Relaxed surfaces of Np2Cu4As5 (I4/mmm)

Miller indices refer to the conventional cell with roughly a = 4.0 Å, c = 24.5 Å. A slab's termination, or an adsorbate's site, needn't be the most stable one. Unless it was free, the lattice is the bulk crystal's, which may come from another functional.

A (001) slab with H added as an adsorbate (10 As, 8 Cu, 1 H and 4 Np atoms, net moment 13.9 μB), relaxed in RPBE with the first 15 atoms held:
23
Lattice="5.6694 0 0 0 5.6694 0 0 0 27.8721" pbc="T T F"
As 2.835 0 6.828
Cu 1.3 1.537 7.89
Cu 4.369 1.537 7.89
Cu 1.3 4.133 7.89
Cu 4.369 4.133 7.89
As 0 0 9.53
As 2.835 2.835 9.545
Np 2.835 0 10.33
Np 0 2.835 10.438
As 1.417 1.367 12.686
As 4.252 1.367 12.686
As 1.417 4.302 12.686
As 4.252 4.302 12.686
Np 2.835 2.835 14.934
Np 0 0 15.042
As 2.835 0 15.815
As 0 2.835 15.797
Cu 1.474 1.479 17.484
Cu 4.195 1.479 17.484
H 2.835 2.835 17.516
Cu 1.474 4.191 17.484
Cu 4.195 4.191 17.484
As 0 0 18.706

A (001) slab with CO added as an adsorbate (10 As, 1 C, 8 Cu, 4 Np and 1 O atoms, net moment 13.9 μB), relaxed in RPBE with the first 15 atoms held:
24
Lattice="5.6694 0 0 0 5.6694 0 0 0 27.8721" pbc="T T F"
As 2.835 0 6.828
Cu 1.3 1.537 7.89
Cu 4.369 1.537 7.89
Cu 1.3 4.133 7.89
Cu 4.369 4.133 7.89
As 0 0 9.53
As 2.835 2.835 9.545
Np 2.835 0 10.33
Np 0 2.835 10.438
As 1.417 1.367 12.686
As 4.252 1.367 12.686
As 1.417 4.302 12.686
As 4.252 4.302 12.686
Np 2.835 2.835 14.934
Np 0 0 15.042
As 0.018 2.835 15.858
As 2.895 0.004 16.054
Cu 1.286 1.347 17.448
Cu 1.285 4.323 17.447
Cu 4.219 1.51 17.706
Cu 4.218 4.164 17.708
As 5.66 0.001 19.004
C 3.759 2.835 19.126
O 3.383 2.834 20.231

A (001) slab (10 As, 8 Cu and 4 Np atoms, net moment 14.1 μB), relaxed in RPBE with the first 15 atoms held:
22
Lattice="5.6694 0 0 0 5.6694 0 0 0 27.8721" pbc="T T F"
As 2.835 0 6.828
Cu 1.3 1.537 7.89
Cu 4.369 1.537 7.89
Cu 1.3 4.133 7.89
Cu 4.369 4.133 7.89
As 0 0 9.53
As 2.835 2.835 9.545
Np 2.835 0 10.33
Np 0 2.835 10.438
As 1.417 1.367 12.686
As 4.252 1.367 12.686
As 1.417 4.302 12.686
As 4.252 4.302 12.686
Np 2.835 2.835 14.934
Np 0 0 15.042
As 2.837 0 15.842
As 0.001 2.835 15.824
Cu 1.53 1.53 17.478
Cu 4.138 1.536 17.477
Cu 1.53 4.14 17.478
Cu 4.138 4.133 17.477
As 5.665 0 18.544
